Relaxed structures: Al0.3125Ga0.6875As0.5625P0.4375/AlAs on AlP0.8125Sb0.1875(001)

Each layer is strained to the substrate's lattice, and an alloy is one quasirandom cell.

Bulk Al0.3125Ga0.6875As0.5625P0.4375, strained in its (001) plane (5 Al, 9 As, 11 Ga and 7 P atoms), relaxed in r2SCAN+rVV10:
32
Lattice="7.9125 0 0 0 7.9125 0 0 0 11.0575" pbc="T T T"
Ga 4.006 3.96 0.75
Ga 7.865 4.009 0.7
Ga 4.012 7.909 0.741
Ga 7.858 7.86 0.692
As 1.964 3.971 2.091
P 5.952 3.973 2.097
As 1.964 7.897 2.093
P 5.95 7.897 2.099
Al 5.985 1.981 3.406
Ga 1.93 1.986 3.492
Ga 1.977 5.925 3.534
Ga 5.936 5.933 3.451
As 3.981 1.985 4.826
P 7.887 1.987 4.829
P 3.98 5.926 4.824
P 7.888 5.927 4.826
Al 7.904 7.909 6.136
Ga 4.005 4.008 6.221
Al 7.863 3.962 6.171
Al 3.961 7.86 6.185
As 1.961 3.971 7.577
P 5.95 3.972 7.579
As 1.961 7.896 7.58
As 5.948 7.897 7.579
Ga 5.936 2.022 8.931
Al 1.979 1.979 8.983
Ga 1.928 5.93 9.033
Ga 5.982 5.892 8.977
As 3.978 1.985 10.382
As 7.893 1.986 10.38
As 3.977 5.928 10.379
P 7.889 5.926 10.377

A superlattice of the two layers (30 Al, 36 As, 18 Ga and 12 P atoms), relaxed in r2SCAN:
96
Lattice="7.9125 0 0 0 7.9125 0 0 0 33.7845" pbc="T T T"
Ga 4.002 0 0.712
Ga 4.006 3.957 0.703
Ga 7.864 3.972 0.689
Ga 7.868 7.899 0.699
As 1.972 3.965 2.07
P 5.942 3.964 2.075
As 1.973 7.906 2.094
P 5.94 7.906 2.08
Al 5.974 1.981 3.402
Ga 5.935 5.932 3.432
Ga 1.938 1.992 3.49
Ga 1.977 5.922 3.518
As 3.981 1.986 4.832
P 7.885 1.988 4.817
P 3.98 5.926 4.814
P 7.888 5.926 4.814
Al 7.903 7.909 6.13
Ga 4.007 4.012 6.22
Al 7.864 3.962 6.165
Al 3.962 7.858 6.184
As 1.961 3.97 7.577
P 5.953 3.973 7.578
As 1.96 7.896 7.58
As 5.949 7.897 7.578
Ga 5.937 2.024 8.935
Al 1.98 1.979 8.989
Ga 1.926 5.929 9.037
Ga 5.983 5.89 8.981
As 3.979 1.987 10.391
As 7.894 1.988 10.389
As 3.977 5.925 10.389
P 7.888 5.923 10.386
Ga 4.008 3.96 11.828
Ga 7.867 4.009 11.78
Ga 4.018 7.909 11.809
Ga 7.856 7.859 11.758
As 1.965 3.973 13.177
P 5.954 3.973 13.183
As 1.964 7.896 13.153
P 5.955 7.896 13.177
Al 5.99 1.977 14.492
Ga 5.94 5.935 14.546
Ga 1.922 1.973 14.561
Ga 1.978 5.939 14.614
As 3.976 1.976 15.897
P 7.892 1.976 15.92
P 3.974 5.937 15.919
P 7.898 5.937 15.924
Al 3.965 3.994 17.283
Al 7.903 3.958 17.254
Al 3.966 7.875 17.286
Al 7.902 7.91 17.258
As 1.97 3.964 18.692
As 5.942 3.963 18.712
As 1.97 7.905 18.694
As 5.942 7.906 18.716
Al 1.977 1.979 20.124
Al 5.934 1.979 20.138
Al 1.969 5.934 20.138
Al 5.942 5.933 20.151
As 0.003 1.978 21.57
As 3.952 1.978 21.568
As 0.003 5.934 21.586
As 3.953 5.934 21.571
Al 0.001 0.003 23.011
Al 3.955 0 23.006
Al 0.001 3.953 23.012
Al 3.955 3.955 23.006
As 1.979 0.001 24.445
As 5.933 0.001 24.445
As 1.979 3.955 24.445
As 5.933 3.955 24.445
Al 1.978 1.978 25.879
Al 5.933 1.978 25.882
Al 1.978 5.934 25.878
Al 5.934 5.934 25.881
As 0.002 1.978 27.316
As 3.953 1.979 27.314
As 0.002 5.934 27.316
As 3.953 5.934 27.316
Al 3.951 0.002 28.749
Al 0.004 0 28.751
Al 0.004 3.956 28.753
Al 3.951 3.955 28.751
As 1.979 0.003 30.197
As 5.933 0.003 30.174
As 1.979 3.954 30.199
As 5.933 3.954 30.177
Al 1.977 1.978 31.643
Al 5.935 1.977 31.613
Al 1.984 5.935 31.631
Al 5.927 5.936 31.601
As 7.897 5.938 33.032
As 3.972 1.976 33.057
As 7.897 1.976 33.059
As 3.97 5.937 33.055
